Relaxed crystal structures

InTaSe2 (P-6m2), relaxed in r2SCAN:
{"group": "P-6m2", "cell": {"a": 3.461, "c": 8.775}, "sites": [["In", "1a", 0, 0, 0], ["Ta", "1b", 0, 0, 0.5], ["Se", "2h", "1/3", "2/3", 0.3103]]}

TaNbS2 (P-6m2), relaxed in r2SCAN:
{"group": "P-6m2", "cell": {"a": 3.284, "c": 6.634}, "sites": [["Nb", "1a", 0, 0, 0], ["Ta", "1b", 0, 0, 0.5], ["S", "2h", "1/3", "2/3", 0.253]]}

PbSn3 (P-6m2), relaxed in r2SCAN:
{"group": "P-6m2", "cell": {"a": 4.385, "c": 7.485}, "sites": [["Pb", "1a", 0, 0, 0], ["Sn", "1b", 0, 0, 0.5], ["Sn", "2h", "1/3", "2/3", 0.2666]]}

PbSn3 (P-6m2), relaxed in PBEsol:
{"group": "P-6m2", "cell": {"a": 4.338, "c": 7.43}, "sites": [["Pb", "1a", 0, 0, 0], ["Sn", "1b", 0, 0, 0.5], ["Sn", "2h", "1/3", "2/3", 0.2644]]}

InPbBi2 (P-6m2), relaxed in r2SCAN:
{"group": "P-6m2", "cell": {"a": 4.605, "c": 7.468}, "sites": [["In", "1a", 0, 0, 0], ["Pb", "1b", 0, 0, 0.5], ["Bi", "2h", "1/3", "2/3", 0.2372]]}

TlPbBi2 (P-6m2), relaxed in r2SCAN:
{"group": "P-6m2", "cell": {"a": 4.833, "c": 7.182}, "sites": [["Tl", "1a", 0, 0, 0], ["Pb", "1b", 0, 0, 0.5], ["Bi", "2h", "1/3", "2/3", 0.2527]]}

CdPbBi2 (P-6m2), relaxed in PBEsol:
{"group": "P-6m2", "cell": {"a": 4.474, "c": 7.367}, "sites": [["Cd", "1a", 0, 0, 0], ["Pb", "1b", 0, 0, 0.5], ["Bi", "2h", "1/3", "2/3", 0.2261]]}

RhIrB2 (P-6m2), relaxed in r2SCAN:
{"group": "P-6m2", "cell": {"a": 3.003, "c": 5.414}, "sites": [["Rh", "1a", 0, 0, 0], ["Ir", "1b", 0, 0, 0.5], ["B", "2h", "1/3", "2/3", 0.2503]]}

IrPtB2 (P-6m2), relaxed in r2SCAN:
{"group": "P-6m2", "cell": {"a": 3.139, "c": 5.283}, "sites": [["Pt", "1a", 0, 0, 0], ["Ir", "1b", 0, 0, 0.5], ["B", "2h", "1/3", "2/3", 0.2691]]}

MnB3 (P-6m2), relaxed in r2SCAN:
{"group": "P-6m2", "cell": {"a": 2.811, "c": 4.282}, "sites": [["B", "1a", 0, 0, 0], ["Mn", "1b", 0, 0, 0.5], ["B", "2h", "1/3", "2/3", 0.193]]}

MoB3 (P-6m2), relaxed in PBEsol:
{"group": "P-6m2", "cell": {"a": 2.91, "c": 4.685}, "sites": [["B", "1a", 0, 0, 0], ["Mo", "1b", 0, 0, 0.5], ["B", "2h", "1/3", "2/3", 0.1744]]}

RuB3 (P-6m2), relaxed in PBEsol:
{"group": "P-6m2", "cell": {"a": 2.873, "c": 4.543}, "sites": [["B", "1a", 0, 0, 0], ["Ru", "1b", 0, 0, 0.5], ["B", "2h", "1/3", "2/3", 0.1781]]}
